Relaxed structures: Fm-3m Ir(111) on P4/nmm InBi(102)

8 cells of Ir(111) on 1 of InBi(102), with [1-21] along [010]; the film is strained by +3.7% and +1.7% in the plane and −1.1% along its normal. The learned potential PET-MAD placed the film on the substrate, for up to three pairs of terminations. DFT then relaxed up to 6 Å on each side of the interface, with the rest of the substrate held and the rest of the film rigid, and the same atoms of each slab alone.

The interface (12 Bi, 12 In and 48 Ir atoms), relaxed in r2SCAN+rVV10:
72
Lattice="4.8673 0 0 0 11.0201 0 0 0 40.32" pbc="T T F"
Bi 2.424 1.462 7.403
In 2.43 9.543 8.027
In 4.86 0.654 9.014
Bi 4.861 8.648 9.488
Bi 2.415 5.752 9.573
In 2.437 2.772 10.156
In 4.855 4.87 11.182
Bi 2.432 9.985 11.73
Bi 0.008 1.83 11.802
In 2.434 6.969 12.346
In 0 9.141 13.449
Bi 0 6.102 13.984
Bi 2.434 3.31 14.055
In 2.434 0.271 14.59
In 4.853 2.51 15.848
Bi 4.849 10.488 16.428
In 0.042 5.984 16.944
Bi 2.538 7.893 16.87
In 2.441 4.108 17.242
Bi 2.372 1.341 19.697
Bi 4.835 3.497 19.724
In 2.765 8.477 19.783
In 0.012 10.457 19.754
Bi 0.396 6.588 19.903
Ir 1.365 2.646 22.027
Ir 3.798 1.272 22.076
Ir 3.734 4.057 22.133
Ir 1.374 5.361 22.113
Ir 3.715 6.777 22.102
Ir 1.325 8.172 22.078
Ir 3.78 9.541 22.109
Ir 1.351 10.915 22.074
Ir 0.526 1.274 24.231
Ir 2.952 2.661 24.25
Ir 0.507 4.021 24.244
Ir 0.518 9.538 24.243
Ir 2.939 5.426 24.28
Ir 0.505 6.776 24.258
Ir 2.938 8.166 24.268
Ir 2.959 10.924 24.253
Ir 2.132 1.279 26.43
Ir 4.564 2.646 26.422
Ir 2.118 4.027 26.429
Ir 4.558 5.403 26.435
Ir 2.113 6.795 26.439
Ir 4.558 8.167 26.424
Ir 2.125 9.553 26.427
Ir 4.564 10.925 26.423
Ir 3.737 1.277 28.621
Ir 1.304 2.655 28.621
Ir 3.737 4.032 28.621
Ir 1.304 5.41 28.621
Ir 3.737 6.787 28.621
Ir 1.304 8.165 28.621
Ir 3.737 9.542 28.621
Ir 1.304 10.92 28.621
Ir 0.487 1.277 30.8
Ir 2.92 2.654 30.8
Ir 0.487 4.032 30.8
Ir 2.92 5.409 30.8
Ir 0.487 6.787 30.8
Ir 2.92 8.164 30.8
Ir 0.487 9.542 30.8
Ir 2.92 10.919 30.8
Ir 2.097 1.275 32.922
Ir 4.531 2.652 32.922
Ir 2.097 4.03 32.922
Ir 4.531 5.407 32.922
Ir 2.097 6.785 32.922
Ir 4.531 8.162 32.922
Ir 2.097 9.54 32.922
Ir 4.531 10.917 32.922

The slab of P4/nmm InBi(102) alone (12 Bi and 12 In atoms), relaxed in r2SCAN+rVV10:
24
Lattice="4.8673 0 0 0 11.0201 0 0 0 26.88" pbc="T T F"
Bi 2.424 1.462 6.821
In 2.43 9.543 7.445
In 4.86 0.654 8.433
Bi 4.861 8.648 8.906
Bi 2.415 5.752 8.991
In 2.437 2.772 9.575
In 4.855 4.87 10.6
Bi 2.432 9.985 11.149
Bi 0.008 1.83 11.221
In 2.434 6.969 11.764
In 0 9.141 12.867
Bi 0 6.102 13.403
Bi 2.434 3.31 13.473
In 2.434 0.271 14.008
In 0 2.489 15.207
Bi 2.426 7.632 15.675
Bi 0 10.451 15.706
In 2.434 4.613 16.281
In 4.862 6.728 17.356
Bi 0.003 3.752 17.971
Bi 2.43 0.905 18.081
In 2.431 8.823 18.486
In 4.864 10.857 19.388
Bi 4.866 7.973 20.145

The strained slab of Fm-3m Ir(111) alone (48 Ir atoms), relaxed in r2SCAN+rVV10:
48
Lattice="4.8673 0 0 0 11.0201 0 0 0 24" pbc="T T F"
Ir 3.77 1.285 6.614
Ir 1.337 2.663 6.614
Ir 3.77 4.04 6.614
Ir 1.337 5.418 6.614
Ir 3.77 6.795 6.614
Ir 1.337 8.173 6.614
Ir 3.77 9.55 6.614
Ir 1.337 10.928 6.614
Ir 0.498 1.285 8.741
Ir 2.932 2.663 8.741
Ir 0.498 4.04 8.741
Ir 2.932 5.418 8.741
Ir 0.498 6.795 8.741
Ir 2.932 8.173 8.741
Ir 0.498 9.55 8.741
Ir 2.932 10.928 8.741
Ir 2.119 1.285 10.912
Ir 4.552 2.663 10.912
Ir 2.119 4.04 10.912
Ir 4.552 5.418 10.912
Ir 2.119 6.795 10.912
Ir 4.552 8.173 10.912
Ir 2.119 9.55 10.912
Ir 4.552 10.928 10.912
Ir 3.733 1.286 13.107
Ir 1.299 2.664 13.107
Ir 3.733 4.041 13.107
Ir 1.299 5.419 13.107
Ir 3.733 6.796 13.107
Ir 1.299 8.174 13.107
Ir 3.733 9.551 13.107
Ir 1.299 10.929 13.107
Ir 0.482 1.286 15.286
Ir 2.916 2.663 15.286
Ir 0.482 4.041 15.286
Ir 2.916 5.418 15.286
Ir 0.482 6.796 15.286
Ir 2.916 8.173 15.286
Ir 0.482 9.551 15.286
Ir 2.916 10.928 15.286
Ir 2.093 1.284 17.407
Ir 4.526 2.661 17.407
Ir 2.093 4.039 17.407
Ir 4.526 5.416 17.407
Ir 2.093 6.794 17.407
Ir 4.526 8.171 17.407
Ir 2.093 9.549 17.407
Ir 4.526 10.926 17.407
